Relaxed point defects in Ti2Sn3O10 (Cmm2)

Each is one defect in a periodic cell, named by the atoms that it adds and removes. Nearby atoms may have rearranged, and its site needn't be the most stable one. Unless it was free, the lattice is the bulk crystal's, which may come from another functional.

Cr in place of one Ti atom (CrO80Sn24Ti15, charge +2), loosely relaxed in r2SCAN:
120
Lattice="6.6335 -6.6432 0 -6.6335 -6.6432 0 0 0 -15.5515" pbc="T T T"
O -0.006 -12.04 -14.046
Sn -0.004 -9.961 -14.036
O -3.314 -8.718 -14.036
O 3.312 -8.718 -14.033
O -0.001 -7.885 -14.034
Sn -3.31 -6.64 -14.035
Sn 3.31 -6.64 -14.036
O 0 -5.399 -14.039
O -3.317 -4.561 -14.038
O 3.312 -4.561 -14.035
Sn -0.003 -3.32 -14.035
O -0.007 -1.241 -14.048
Ti -0.001 -6.647 -12.553
Ti 6.628 -6.637 -12.579
O -1.351 -9.968 -12.491
O 1.345 -9.969 -12.49
Ti 3.312 -9.958 -12.542
O -4.675 -6.638 -12.506
O -1.97 -6.639 -12.486
O 1.968 -6.64 -12.486
O 4.665 -6.637 -12.493
O -1.353 -3.321 -12.493
O 1.347 -3.317 -12.492
Ti 3.311 -3.322 -12.541
O 0.003 -12.019 -10.985
O -3.32 -8.68 -10.977
O 3.32 -8.689 -10.979
O 0.004 -7.923 -10.988
O 0.005 -5.359 -10.986
O -3.321 -4.596 -10.974
O 3.318 -4.587 -10.976
O 0.001 -1.276 -10.998
Sn -0.008 -9.975 -10.932
Sn -3.346 -6.638 -10.948
Sn 3.331 -6.638 -10.93
Sn -0.009 -3.315 -10.935
Sn 3.299 -9.964 -9.364
Sn -6.606 -6.663 -9.407
Sn 0.062 -6.639 -9.407
Sn 3.299 -3.309 -9.364
O -1.273 -9.99 -9.28
O 1.246 -10.004 -9.278
O -4.604 -6.638 -9.268
O -2.028 -6.638 -9.324
O 2.094 -6.639 -9.299
O 4.652 -6.638 -9.269
O -1.272 -3.281 -9.281
O 1.246 -3.264 -9.282
Ti -0.027 -9.791 -7.798
O -3.316 -8.608 -7.751
O 3.306 -8.64 -7.757
O -0.008 -7.926 -7.779
Ti -3.171 -6.644 -7.846
Ti 3.393 -6.645 -7.77
O -0.006 -5.341 -7.785
O -3.318 -4.664 -7.752
O 3.306 -4.633 -7.758
Ti -0.024 -3.467 -7.796
O 0.013 -12.027 -7.554
O 0.014 -1.239 -7.572
O -1.326 -9.952 -6.383
O 1.312 -9.947 -6.385
Cr -6.453 -6.623 -6.389
O -2.005 -6.633 -6.366
O 1.988 -6.634 -6.358
O 4.66 -6.635 -6.382
O -1.325 -3.324 -6.384
O 1.313 -3.327 -6.384
Ti 3.295 -9.956 -6.332
O -4.708 -6.634 -6.345
Ti 3.295 -3.335 -6.332
Ti 0.082 -6.622 -6.247
O 0.011 -12.075 -4.923
O 0.011 -1.199 -4.918
Sn -0.011 -9.975 -4.807
O -3.329 -8.678 -4.82
O 3.314 -8.697 -4.82
O -0.006 -7.904 -4.814
Sn -3.268 -6.64 -4.761
Sn 3.358 -6.641 -4.789
O -0.003 -5.358 -4.808
O -3.331 -4.598 -4.82
O 3.313 -4.581 -4.819
Sn -0.009 -3.285 -4.805
Sn -3.324 -9.953 -3.17
O -1.29 -9.997 -3.209
O 1.275 -9.996 -3.211
Sn 3.309 -9.961 -3.171
Sn -6.625 -6.64 -3.18
O -4.604 -6.639 -3.204
O -2.006 -6.635 -3.165
O 2.044 -6.638 -3.201
O 4.627 -6.638 -3.189
O -1.29 -3.279 -3.206
O 1.275 -3.275 -3.207
Sn 0.022 -6.638 -3.144
O 0.005 -12.016 -1.552
Sn -0.005 -9.966 -1.588
Sn -3.32 -6.637 -1.574
Sn 3.318 -6.638 -1.581
Sn -0.006 -3.313 -1.587
O -3.313 -8.687 -1.538
O 3.306 -8.69 -1.54
O 0.008 -7.917 -1.534
O 0.009 -5.362 -1.531
O -3.316 -4.587 -1.54
O 3.305 -4.585 -1.542
O 0.003 -1.262 -1.55
O -1.351 -9.967 -0.028
O 1.344 -9.967 -0.027
Ti 3.312 -9.962 -0.004
O -4.667 -6.64 -0.022
O -1.965 -6.638 -0.024
Ti 0.002 -6.635 0
O 1.965 -6.64 -0.025
O 4.665 -6.639 -0.025
Ti 6.631 -6.642 -0.024
O -1.351 -3.314 -0.028
O 1.344 -3.311 -0.027
Ti 3.313 -3.318 -0.004

Cr in place of one Ti atom (CrO80Sn24Ti15, charge -2, atomic moments summing to 1.8 μB), loosely relaxed in r2SCAN:
120
Lattice="6.6335 -6.6432 0 -6.6335 -6.6432 0 0 0 -15.5515" pbc="T T T"
Ti 0.001 -13.282 -15.542
Ti -3.315 -9.964 -15.539
Ti 0.002 -6.646 -15.543
Ti -3.315 -3.321 -15.539
O 0.001 -12.032 -14.044
Sn 0.001 -9.964 -14.033
O -3.315 -8.709 -14.044
O 3.316 -8.708 -14.044
O 0.001 -7.896 -14.044
Sn -3.316 -6.643 -14.037
Sn 3.318 -6.643 -14.036
O 0.001 -5.388 -14.047
O -3.317 -4.578 -14.044
O 3.318 -4.577 -14.044
Sn 0.001 -3.321 -14.03
O 0.001 -1.254 -14.048
Ti -3.313 -9.965 -12.527
O -1.345 -9.964 -12.493
O 1.346 -9.964 -12.493
Ti 3.315 -9.965 -12.527
O -4.664 -6.646 -12.498
O -1.968 -6.641 -12.498
Ti 0.001 -6.639 -12.527
O 1.969 -6.64 -12.498
O 4.665 -6.646 -12.498
O -1.346 -3.321 -12.492
O 1.348 -3.321 -12.492
Ti 0.001 -0.003 -12.526
O 0 -12.02 -11.006
O -3.319 -8.691 -10.998
O 3.32 -8.691 -10.997
O 0.001 -7.908 -11.006
O 0.001 -5.372 -10.992
O -3.313 -4.595 -10.998
O 3.314 -4.595 -10.998
O 0 -1.269 -10.99
Sn 0.001 -9.964 -10.912
Sn -3.315 -6.643 -10.934
Sn 3.318 -6.643 -10.934
Sn 0.002 -3.32 -10.921
Sn 0.001 -13.269 -9.365
Sn -3.303 -9.965 -9.366
Sn 3.304 -9.965 -9.366
Sn 0.001 -6.658 -9.367
O -1.277 -9.965 -9.328
O 1.278 -9.965 -9.328
O -4.586 -6.644 -9.318
O -2.045 -6.641 -9.318
O 2.047 -6.641 -9.318
O 4.588 -6.644 -9.318
O -1.277 -3.321 -9.313
O 1.279 -3.321 -9.313
O 0.001 -11.963 -7.756
Cr 0 -9.965 -7.819
O -3.313 -8.637 -7.763
O 3.315 -8.636 -7.763
O 0.001 -7.964 -7.756
Ti -3.315 -6.643 -7.797
Ti 3.319 -6.643 -7.797
O 0.001 -5.326 -7.768
O -3.318 -4.649 -7.762
O 3.32 -4.649 -7.762
Ti -0.001 -3.326 -7.772
O 0.001 -1.315 -7.767
Ti 0.001 -13.26 -6.361
O -1.335 -9.964 -6.353
O 1.336 -9.964 -6.353
Ti 0.001 -6.677 -6.359
O -4.636 -6.642 -6.372
O -1.995 -6.644 -6.372
O 1.997 -6.644 -6.372
O 4.637 -6.642 -6.373
O -1.326 -3.321 -6.384
O 1.329 -3.321 -6.384
Ti -3.249 -9.964 -6.34
Ti 3.247 -9.964 -6.339
O 0.001 -12.023 -4.803
Sn -0.001 -9.966 -4.809
O -3.317 -8.692 -4.799
O 3.319 -8.692 -4.8
O 0.001 -7.906 -4.804
Sn -3.316 -6.643 -4.793
Sn 3.317 -6.642 -4.793
O 0.002 -5.368 -4.807
O -3.314 -4.594 -4.799
O 3.316 -4.594 -4.799
Sn 0.001 -3.322 -4.804
O 0.001 -1.274 -4.807
O -1.287 -9.964 -3.187
O 1.288 -9.964 -3.189
O -4.603 -6.645 -3.182
O -2.028 -6.642 -3.183
Sn 0.001 -6.628 -3.176
O 2.03 -6.642 -3.182
O 4.606 -6.645 -3.183
Sn -3.314 -3.32 -3.169
O -1.287 -3.32 -3.183
O 1.289 -3.32 -3.183
Sn 3.316 -3.32 -3.169
Sn 0.001 -0.012 -3.176
Sn 0.002 -9.964 -1.59
Sn -3.315 -6.643 -1.586
Sn 3.319 -6.643 -1.586
Sn 0.001 -3.32 -1.587
O 0.001 -12.018 -1.54
O -3.316 -8.694 -1.534
O 3.317 -8.694 -1.534
O 0.001 -7.909 -1.541
O 0.001 -5.37 -1.533
O -3.316 -4.592 -1.534
O 3.318 -4.592 -1.534
O 0.001 -1.271 -1.533
O -1.345 -9.964 -0.029
O 1.347 -9.964 -0.029
O -4.664 -6.642 -0.029
O -1.968 -6.643 -0.029
O 1.97 -6.643 -0.029
O 4.665 -6.642 -0.029
O -1.346 -3.321 -0.026
O 1.348 -3.321 -0.026

Cr in place of one Ti atom (CrO80Sn24Ti15, charge -1, atomic moments summing to 2.7 μB), loosely relaxed in r2SCAN:
120
Lattice="6.6335 -6.6432 0 -6.6335 -6.6432 0 0 0 -15.5515" pbc="T T T"
O 0.001 -12.041 -14.041
Sn 0.001 -9.964 -14.031
O -3.315 -8.719 -14.041
O 3.317 -8.719 -14.04
O 0.001 -7.887 -14.042
Sn -3.316 -6.643 -14.035
Sn 3.318 -6.643 -14.035
O 0.001 -5.397 -14.043
O -3.317 -4.566 -14.04
O 3.319 -4.566 -14.04
Sn 0.001 -3.321 -14.03
O 0.001 -1.245 -14.044
Ti -3.314 -9.964 -12.52
O -1.346 -9.964 -12.496
O 1.348 -9.964 -12.496
O -4.663 -6.645 -12.5
O -1.969 -6.641 -12.501
Ti 0.001 -6.639 -12.522
O 1.97 -6.641 -12.5
O 4.665 -6.645 -12.5
Ti -3.318 -3.321 -12.52
O -1.346 -3.32 -12.494
O 1.348 -3.32 -12.494
Ti 0.001 -0.003 -12.521
O 0.001 -12.022 -11.013
O -3.318 -8.692 -11.006
O 3.32 -8.693 -11.006
O 0.001 -7.906 -11.012
O 0.001 -5.373 -10.999
O -3.313 -4.593 -11.007
O 3.315 -4.593 -11.007
O 0.001 -1.268 -10.998
Sn 0.001 -9.964 -10.913
Sn -3.315 -6.643 -10.933
Sn 3.317 -6.643 -10.933
Sn 0.002 -3.32 -10.918
Sn 0.001 -13.271 -9.365
Sn -3.304 -9.965 -9.365
Sn 3.306 -9.965 -9.365
Sn 0.001 -6.656 -9.367
O -1.279 -9.966 -9.333
O 1.28 -9.966 -9.333
O -4.586 -6.644 -9.323
O -2.045 -6.64 -9.323
O 2.047 -6.64 -9.323
O 4.588 -6.645 -9.323
O -1.279 -3.321 -9.317
O 1.281 -3.321 -9.317
O 0.001 -11.964 -7.756
Cr 0 -9.966 -7.822
O -3.311 -8.636 -7.764
O 3.314 -8.636 -7.764
O 0.001 -7.964 -7.759
Ti -3.315 -6.642 -7.792
Ti 3.319 -6.642 -7.792
O 0.001 -5.327 -7.77
O -3.319 -4.65 -7.763
O 3.321 -4.65 -7.763
Ti 0 -3.333 -7.762
O 0.001 -1.314 -7.768
Ti 0.002 -13.261 -6.365
O -1.334 -9.964 -6.354
O 1.336 -9.963 -6.354
Ti 0.002 -6.685 -6.36
O -4.632 -6.642 -6.377
O -1.997 -6.645 -6.377
O 1.999 -6.646 -6.376
O 4.634 -6.642 -6.377
O -1.325 -3.322 -6.387
O 1.329 -3.322 -6.387
Ti -3.243 -9.962 -6.341
Ti 3.243 -9.962 -6.341
O 0.001 -12.024 -4.804
Sn 0 -9.968 -4.809
O -3.318 -8.69 -4.8
O 3.319 -8.69 -4.801
O 0.001 -7.906 -4.805
Sn -3.315 -6.642 -4.792
Sn 3.317 -6.642 -4.791
O 0.001 -5.367 -4.807
O -3.314 -4.594 -4.8
O 3.315 -4.594 -4.8
Sn 0.002 -3.322 -4.803
O 0.001 -1.276 -4.807
O -1.287 -9.963 -3.184
O 1.289 -9.963 -3.184
O -4.603 -6.644 -3.178
O -2.028 -6.642 -3.177
Sn 0.001 -6.626 -3.179
O 2.029 -6.643 -3.177
O 4.605 -6.645 -3.177
Sn -3.314 -3.32 -3.173
O -1.287 -3.32 -3.178
O 1.289 -3.32 -3.177
Sn 3.316 -3.32 -3.173
Sn 0.001 -0.013 -3.18
Sn 0.001 -9.963 -1.59
Sn -3.316 -6.642 -1.584
Sn 3.318 -6.643 -1.583
Sn 0.001 -3.32 -1.584
O 0.001 -12.02 -1.533
O -3.315 -8.695 -1.526
O 3.317 -8.696 -1.526
O 0.001 -7.906 -1.533
O 0.001 -5.371 -1.525
O -3.316 -4.59 -1.527
O 3.318 -4.59 -1.527
O 0.001 -1.269 -1.526
Ti 0.001 -13.282 -0.003
Ti -3.316 -9.964 0.001
O -1.344 -9.964 -0.025
O 1.346 -9.964 -0.025
O -4.663 -6.641 -0.023
O -1.969 -6.643 -0.023
Ti 0.001 -6.646 -0.003
O 1.971 -6.643 -0.023
O 4.664 -6.641 -0.023
Ti -3.316 -3.321 0.001
O -1.346 -3.321 -0.021
O 1.348 -3.321 -0.021

Cr in place of one Ti atom (CrO80Sn24Ti15, atomic moments summing to 1.8 μB), loosely relaxed in r2SCAN:
120
Lattice="6.6335 -6.6432 0 -6.6335 -6.6432 0 0 0 -15.5515" pbc="T T T"
Ti 0.001 -13.284 -15.549
O 0.001 -12.042 -14.036
Sn 0.001 -9.963 -14.028
O -3.314 -8.72 -14.037
O 3.316 -8.721 -14.035
O 0.001 -7.885 -14.037
Sn -3.315 -6.643 -14.034
Sn 3.317 -6.643 -14.034
O 0.001 -5.397 -14.038
O -3.318 -4.565 -14.036
O 3.32 -4.565 -14.038
Sn 0 -3.321 -14.032
O 0.001 -1.245 -14.037
Ti -3.314 -9.964 -12.529
O -1.347 -9.964 -12.489
O 1.346 -9.964 -12.486
Ti 3.314 -9.964 -12.528
O -4.664 -6.647 -12.496
O -1.969 -6.637 -12.495
Ti 0.001 -6.636 -12.527
O 1.97 -6.638 -12.495
O 4.665 -6.647 -12.496
O -1.348 -3.322 -12.49
O 1.348 -3.321 -12.493
Ti 0.001 -0.004 -12.526
O 0.001 -12.012 -11.003
O -3.31 -8.693 -10.993
O 3.309 -8.694 -10.99
O 0.001 -7.916 -11.004
O 0.001 -5.377 -10.987
O -3.325 -4.59 -10.989
O 3.323 -4.591 -10.993
O 0 -1.266 -10.989
Sn -0.004 -9.963 -10.912
Sn -3.317 -6.642 -10.932
Sn 3.318 -6.642 -10.932
Sn 0.003 -3.321 -10.924
Sn 0 -13.26 -9.366
Sn -3.306 -9.964 -9.364
Sn 3.306 -9.963 -9.361
Sn 0.001 -6.674 -9.365
O -1.26 -9.964 -9.287
O 1.253 -9.961 -9.28
O -4.588 -6.634 -9.314
O -2.046 -6.648 -9.313
O 2.047 -6.648 -9.313
O 4.589 -6.635 -9.314
O -1.274 -3.32 -9.31
O 1.276 -3.32 -9.31
O 0.003 -11.886 -7.775
Cr -0.004 -10 -7.805
O -3.32 -8.636 -7.763
O 3.321 -8.636 -7.762
O 0.003 -8.024 -7.762
Ti -3.313 -6.64 -7.801
Ti 3.318 -6.643 -7.802
O 0.002 -5.34 -7.766
O -3.314 -4.648 -7.761
O 3.314 -4.648 -7.762
Ti -0.007 -3.341 -7.793
O 0.001 -1.291 -7.764
O -1.305 -9.965 -6.407
O 1.315 -9.968 -6.394
O -1.99 -6.651 -6.384
O 1.995 -6.651 -6.381
O -4.645 -6.634 -6.38
O 4.65 -6.633 -6.383
O -1.321 -3.318 -6.388
O 1.326 -3.318 -6.386
Ti -3.298 -9.962 -6.35
Ti 3.277 -9.962 -6.342
Ti 0.004 -6.678 -6.344
Ti 0.004 -0.021 -6.32
O 0 -12.02 -4.805
Sn 0.001 -9.969 -4.816
O -3.306 -8.693 -4.817
O 3.314 -8.691 -4.814
O 0 -7.913 -4.809
Sn -3.313 -6.64 -4.797
Sn 3.321 -6.639 -4.797
O 0.002 -5.381 -4.819
O -3.318 -4.59 -4.813
O 3.327 -4.588 -4.816
Sn 0 -3.335 -4.803
O 0.002 -1.268 -4.818
Sn 0.002 -13.279 -3.167
Sn -3.314 -9.961 -3.175
O -1.285 -9.964 -3.193
O 1.288 -9.965 -3.193
Sn 3.317 -9.961 -3.174
O -4.604 -6.649 -3.187
O -2.026 -6.639 -3.185
Sn 0.002 -6.637 -3.174
O 2.031 -6.638 -3.187
O 4.609 -6.649 -3.186
O -1.287 -3.318 -3.189
O 1.29 -3.319 -3.191
Sn 0.002 -9.961 -1.592
Sn -3.315 -6.642 -1.587
Sn 3.318 -6.642 -1.587
Sn 0.002 -3.318 -1.587
O 0.002 -12.014 -1.526
O -3.314 -8.695 -1.531
O 3.317 -8.695 -1.53
O 0.002 -7.908 -1.532
O 0.002 -5.371 -1.53
O -3.317 -4.589 -1.531
O 3.319 -4.589 -1.532
O 0.002 -1.266 -1.531
Ti -3.315 -9.965 -0.004
O -1.344 -9.962 -0.024
O 1.346 -9.962 -0.023
O -4.662 -6.643 -0.024
O -1.969 -6.642 -0.024
Ti 0.001 -6.644 -0.002
O 1.971 -6.642 -0.024
O 4.664 -6.643 -0.024
Ti -3.318 -3.321 -0.002
O -1.346 -3.32 -0.023
O 1.348 -3.32 -0.023

Cr in place of one Ti atom (CrO80Sn24Ti15, charge +1, atomic moments summing to 0.9 μB), loosely relaxed in r2SCAN:
120
Lattice="6.6335 -6.6432 0 -6.6335 -6.6432 0 0 0 -15.5515" pbc="T T T"
O -0.002 -12.036 -14.038
Sn -0.002 -9.955 -14.028
O -3.314 -8.715 -14.028
O 3.311 -8.715 -14.027
O -0.002 -7.881 -14.031
Sn -3.316 -6.638 -14.033
Sn 3.313 -6.638 -14.032
O -0.001 -5.395 -14.037
O -3.325 -4.559 -14.037
O 3.322 -4.559 -14.037
Sn -0.001 -3.317 -14.034
O -0.001 -1.24 -14.036
Ti -0.002 -13.274 -12.551
Ti -3.315 -9.958 -12.538
O -1.346 -9.97 -12.48
O 1.342 -9.97 -12.48
Ti 3.312 -9.958 -12.538
O -4.668 -6.635 -12.493
O -1.971 -6.626 -12.488
Ti -0.002 -6.64 -12.539
O 1.968 -6.627 -12.489
O 4.665 -6.636 -12.492
O -1.355 -3.332 -12.494
O 1.35 -3.332 -12.492
O 0 -12.021 -10.977
O -3.299 -8.683 -10.981
O 3.296 -8.684 -10.98
O 0 -7.928 -10.993
O -0.001 -5.386 -10.976
O -3.34 -4.577 -10.971
O 3.337 -4.578 -10.973
O -0.001 -1.296 -11.022
Sn -0.001 -9.97 -10.913
Sn -3.325 -6.629 -10.929
Sn 3.319 -6.63 -10.929
Sn -0.004 -3.343 -10.938
Sn -3.302 -9.946 -9.362
Sn 3.312 -9.945 -9.359
Sn -0.001 -6.681 -9.367
Sn -0.002 -0.062 -9.404
O -4.601 -6.628 -9.304
O -2.055 -6.636 -9.304
O 2.052 -6.637 -9.303
O 4.598 -6.63 -9.306
O -1.267 -3.307 -9.304
O 1.273 -3.308 -9.307
O -1.23 -9.961 -9.233
O 1.232 -9.963 -9.227
O -0.004 -11.883 -7.811
Cr 0.007 -10.173 -7.795
O -3.319 -8.631 -7.757
O 3.321 -8.631 -7.756
O -0.002 -7.977 -7.759
Ti -3.307 -6.619 -7.799
Ti 3.309 -6.617 -7.8
O 0.001 -5.317 -7.773
O -3.314 -4.634 -7.757
O 3.316 -4.636 -7.761
Ti 0.019 -3.423 -7.826
O 0.001 -1.286 -7.764
O -1.266 -9.979 -6.469
O 1.257 -9.978 -6.474
Ti 0.001 -6.759 -6.352
O -4.666 -6.636 -6.38
O -2.001 -6.636 -6.382
O 1.999 -6.636 -6.382
O 4.664 -6.635 -6.38
O -1.315 -3.307 -6.368
O 1.319 -3.307 -6.371
Ti -3.244 -3.289 -6.348
Ti 3.281 -3.295 -6.347
Ti 0.001 -0.151 -6.263
O 0 -12.03 -4.824
Sn 0.002 -9.99 -4.81
O -3.289 -8.684 -4.831
O 3.289 -8.683 -4.829
O -0.001 -7.935 -4.819
Sn -3.323 -6.62 -4.799
Sn 3.32 -6.622 -4.798
O -0.001 -5.4 -4.816
O -3.349 -4.568 -4.829
O 3.347 -4.57 -4.827
Sn 0.004 -3.383 -4.779
O -0.001 -1.3 -4.79
Sn -0.002 -13.25 -3.15
Sn -3.31 -9.951 -3.173
O -1.283 -9.967 -3.198
O 1.282 -9.967 -3.196
Sn 3.31 -9.95 -3.174
O -4.611 -6.647 -3.19
O -2.034 -6.631 -3.192
Sn -0.002 -6.631 -3.173
O 2.03 -6.63 -3.192
O 4.609 -6.645 -3.19
O -1.294 -3.321 -3.189
O 1.296 -3.32 -3.185
Sn -0.001 -9.945 -1.582
Sn -3.317 -6.636 -1.585
Sn 3.314 -6.636 -1.585
Sn -0.003 -3.308 -1.584
O -0.001 -11.997 -1.518
O -3.312 -8.688 -1.534
O 3.311 -8.688 -1.535
O -0.002 -7.9 -1.541
O -0.001 -5.363 -1.528
O -3.325 -4.582 -1.534
O 3.323 -4.583 -1.533
O -0.002 -1.256 -1.534
Ti -3.315 -9.962 -0.007
Ti 3.312 -9.962 -0.006
O -1.348 -9.95 -0.02
O 1.345 -9.95 -0.019
O -4.665 -6.642 -0.023
O -1.97 -6.635 -0.023
Ti -0.001 -6.63 -0.007
O 1.967 -6.636 -0.023
O 4.662 -6.642 -0.023
Ti 6.632 -6.642 -0.002
O -1.35 -3.311 -0.022
O 1.347 -3.311 -0.024

C in place of one O atom (CO79Sn24Ti16, charge -2), loosely relaxed in r2SCAN:
120
Lattice="6.6335 -6.6432 0 -6.6335 -6.6432 0 0 0 -15.5515" pbc="T T T"
O -1.359 -9.91 -15.546
O -4.684 -6.668 -15.524
O -1.322 -3.215 -15.528
O -0.02 -12.03 -14.021
Sn 0.01 -9.964 -14.026
O -3.339 -8.726 -14.025
O 3.308 -8.702 -13.979
O 0.018 -7.882 -14.017
Sn -3.313 -6.629 -14.033
Sn 3.311 -6.64 -14.024
O -0.011 -5.389 -14.042
O -3.302 -4.565 -14.007
O 3.321 -4.574 -14.033
Sn 0.017 -3.308 -14.018
O 0.013 -1.239 -13.988
Ti -3.308 -3.332 -12.551
Ti -3.31 -9.965 -12.53
O 1.347 -9.966 -12.487
O -1.349 -9.948 -12.493
O -1.967 -6.652 -12.493
Ti -6.632 -6.64 -12.543
O -4.659 -6.633 -12.484
Ti 0.002 -6.638 -12.532
O 1.964 -6.619 -12.484
O 4.662 -6.631 -12.487
O -1.336 -3.319 -12.484
O 1.356 -3.331 -12.483
O -0.004 -11.997 -10.996
O -3.318 -8.695 -10.999
O 3.315 -8.689 -10.991
O 0.004 -7.903 -10.996
O -0.009 -5.363 -10.999
O -3.308 -4.593 -10.994
O 3.326 -4.592 -10.995
O 0.003 -1.26 -10.993
Sn 0.003 -9.953 -10.932
Sn -3.314 -6.643 -10.926
Sn 3.322 -6.647 -10.927
Sn 0.003 -3.311 -10.926
Sn 0.002 -13.259 -9.375
Sn -0.007 -6.622 -9.367
Sn -3.313 -3.321 -9.376
Sn 3.319 -3.323 -9.365
O 1.267 -9.964 -9.32
O -1.273 -9.945 -9.321
O -2.045 -6.653 -9.318
O -4.586 -6.629 -9.323
O 2.037 -6.619 -9.323
O 4.589 -6.622 -9.319
O -1.263 -3.321 -9.317
O 1.28 -3.329 -9.324
O -0.021 -11.941 -7.779
Ti 0 -9.967 -7.799
O -3.345 -8.653 -7.77
O 3.309 -8.622 -7.821
O 0.019 -7.955 -7.779
Ti -3.327 -6.561 -7.782
Ti 3.303 -6.637 -7.8
O -0.011 -5.31 -7.754
O 3.313 -4.654 -7.762
O -3.306 -4.639 -7.791
Ti 0.001 -3.257 -7.796
O 0.01 -1.31 -7.811
O 1.322 -9.953 -6.373
Ti -3.35 -9.928 -6.353
O -1.338 -9.916 -6.408
O -2.002 -6.703 -6.372
O 2.006 -6.664 -6.372
O 4.636 -6.705 -6.395
O -4.665 -6.644 -6.436
Ti -0.005 -6.631 -6.352
O 1.306 -3.311 -6.36
O -1.307 -3.218 -6.418
Ti -0.006 -13.271 -6.316
Ti 3.308 -9.867 -6.301
O -3.09 -4.578 -5.032
O -0.114 -11.964 -4.927
Sn -0.046 -9.926 -4.805
O -3.331 -8.754 -4.801
O 3.293 -8.741 -4.759
O 0.027 -7.896 -4.831
Sn -3.327 -6.672 -4.773
Sn 3.353 -6.688 -4.782
O 0.013 -5.358 -4.831
O 3.322 -4.639 -4.823
Sn -0.062 -3.312 -4.784
O 0.007 -1.256 -4.815
O -1.315 -9.982 -3.176
O 1.231 -9.838 -3.184
O -1.925 -6.715 -3.175
Sn -6.541 -6.558 -3.17
Sn 0.045 -6.631 -3.176
O 2.058 -6.611 -3.178
O 4.672 -6.63 -3.177
C -4.524 -6.047 -3.182
Sn -3.437 -3.724 -3.166
O -1.365 -3.389 -3.175
Sn 3.286 -3.411 -3.177
O 1.248 -3.326 -3.177
Sn -0.034 -9.933 -1.568
O 3.292 -8.765 -1.584
Sn -3.333 -6.687 -1.597
Sn 3.351 -6.713 -1.588
Sn -0.057 -3.307 -1.581
O -3.332 -8.766 -1.54
O 0.03 -7.896 -1.51
O 0.009 -5.361 -1.501
O 3.325 -4.645 -1.51
O 0.011 -1.255 -1.527
O -0.101 -11.969 -1.402
O -3.111 -4.602 -1.292
O 1.345 -9.95 -0.021
Ti 3.326 -9.898 -0.032
O -1.973 -6.728 -0.023
O 1.977 -6.671 -0.024
O 4.653 -6.72 -0.002
Ti -6.627 -6.639 -0.02
Ti -0.002 -6.643 -0.011
O 1.342 -3.321 -0.027
Ti 3.301 -3.315 -0.007

C in place of one O atom (CO79Sn24Ti16), loosely relaxed in r2SCAN:
120
Lattice="6.6335 -6.6432 0 -6.6335 -6.6432 0 0 0 -15.5515" pbc="T T T"
O -3.317 -8.724 -14.052
O 3.314 -4.578 -14.051
O 0.002 -12.044 -14.041
Sn 0.004 -9.969 -14.038
O 3.316 -8.733 -14.042
O -0.001 -7.893 -14.047
Sn 3.317 -6.657 -14.042
Sn -3.314 -6.646 -14.046
O 0.003 -5.402 -14.047
O -3.318 -4.576 -14.041
Sn -0.002 -3.324 -14.036
O 0.003 -1.248 -14.041
Ti -3.323 -9.955 -12.584
O -1.352 -9.954 -12.506
O 1.349 -9.977 -12.496
O -4.659 -6.656 -12.506
O -1.969 -6.662 -12.504
O 1.974 -6.66 -12.509
O 4.674 -6.668 -12.514
Ti 0.014 -6.644 -12.538
Ti -3.322 -3.363 -12.541
O -1.349 -3.326 -12.499
O 1.347 -3.319 -12.5
Ti 0.001 -0.004 -12.538
O 3.329 -4.647 -11.084
O -0.004 -12.006 -11.003
O -3.33 -8.738 -11.004
O 3.323 -8.697 -11.012
O 0.035 -7.917 -11.017
O 0.012 -5.371 -11.011
O -3.303 -4.594 -10.998
O 0.004 -1.263 -10.997
Sn -0.018 -9.959 -10.938
Sn -3.313 -6.672 -10.944
Sn 3.339 -6.676 -10.947
Sn -0.007 -3.315 -10.932
Sn 3.297 -3.463 -9.479
Sn 3.306 -9.921 -9.388
O -1.997 -6.745 -9.368
Sn 0.053 -6.654 -9.383
Sn -6.573 -6.628 -9.364
O 1.255 -9.958 -9.327
O -1.317 -9.905 -9.31
O -4.531 -6.609 -9.333
O 2.084 -6.6 -9.33
O 4.617 -6.578 -9.325
O -1.281 -3.353 -9.325
O 1.291 -3.291 -9.319
O 0.033 -11.945 -7.756
Ti 0.004 -9.968 -7.791
O 3.325 -8.598 -7.788
O 0.039 -7.964 -7.77
Ti 3.39 -6.628 -7.787
Ti -3.134 -6.386 -7.819
O 0.009 -5.313 -7.807
O -3.334 -4.545 -7.759
O 3.321 -4.513 -7.77
Ti -0.019 -3.321 -7.785
O -0.077 -1.363 -7.828
O -3.806 -8.236 -7.155
C -4.553 -7.184 -6.601
O -1.357 -9.922 -6.401
O 1.324 -9.924 -6.378
O 2.025 -6.598 -6.395
O 4.626 -6.629 -6.38
O -1.877 -6.543 -6.367
O -1.349 -3.318 -6.369
Ti 3.31 -9.856 -6.28
Ti -6.531 -6.708 -6.348
Ti 0.034 -6.627 -6.338
O 1.274 -3.379 -6.338
Ti 3.277 -3.303 -6.235
O 0.108 -12.025 -4.848
Sn -0.022 -9.969 -4.8
O 3.322 -8.668 -4.779
O 0.016 -7.921 -4.814
Sn -3.358 -6.655 -4.821
Sn 3.31 -6.617 -4.789
O 0.044 -5.375 -4.789
O -3.35 -4.566 -4.838
O 3.283 -4.581 -4.778
Sn -0.029 -3.334 -4.764
O -0.077 -1.293 -4.772
O -3.231 -8.736 -4.712
O -1.285 -10.032 -3.175
O 1.283 -9.955 -3.188
Sn -0.015 -6.653 -3.176
O 2.022 -6.656 -3.178
O -4.617 -6.65 -3.151
O -2.047 -6.61 -3.208
O 4.602 -6.587 -3.186
Sn 6.629 -6.638 -3.176
Sn -3.333 -3.356 -3.158
O -1.313 -3.361 -3.166
O 1.281 -3.309 -3.161
Sn 3.314 -3.339 -3.123
Sn 0.003 -9.974 -1.584
Sn 3.315 -6.661 -1.59
Sn -3.312 -6.648 -1.588
Sn -0.011 -3.328 -1.576
O 0.007 -12.022 -1.523
O -3.297 -8.7 -1.51
O 3.324 -8.708 -1.535
O -0.022 -7.922 -1.539
O 0 -5.383 -1.528
O -3.33 -4.6 -1.514
O 3.301 -4.608 -1.506
O -0.026 -1.273 -1.529
O -1.348 -9.978 -0.023
O 1.349 -9.96 -0.025
Ti 3.315 -9.955 -0.002
O -4.665 -6.657 -0.025
O 1.968 -6.664 -0.03
O 4.66 -6.652 -0.028
O -1.968 -6.645 -0.027
Ti 0.001 -6.649 -0.008
O -1.353 -3.328 -0.018
O 1.346 -3.322 -0.023
Ti 3.318 -3.336 -0.011
Ti 0.004 -0.009 -0.011
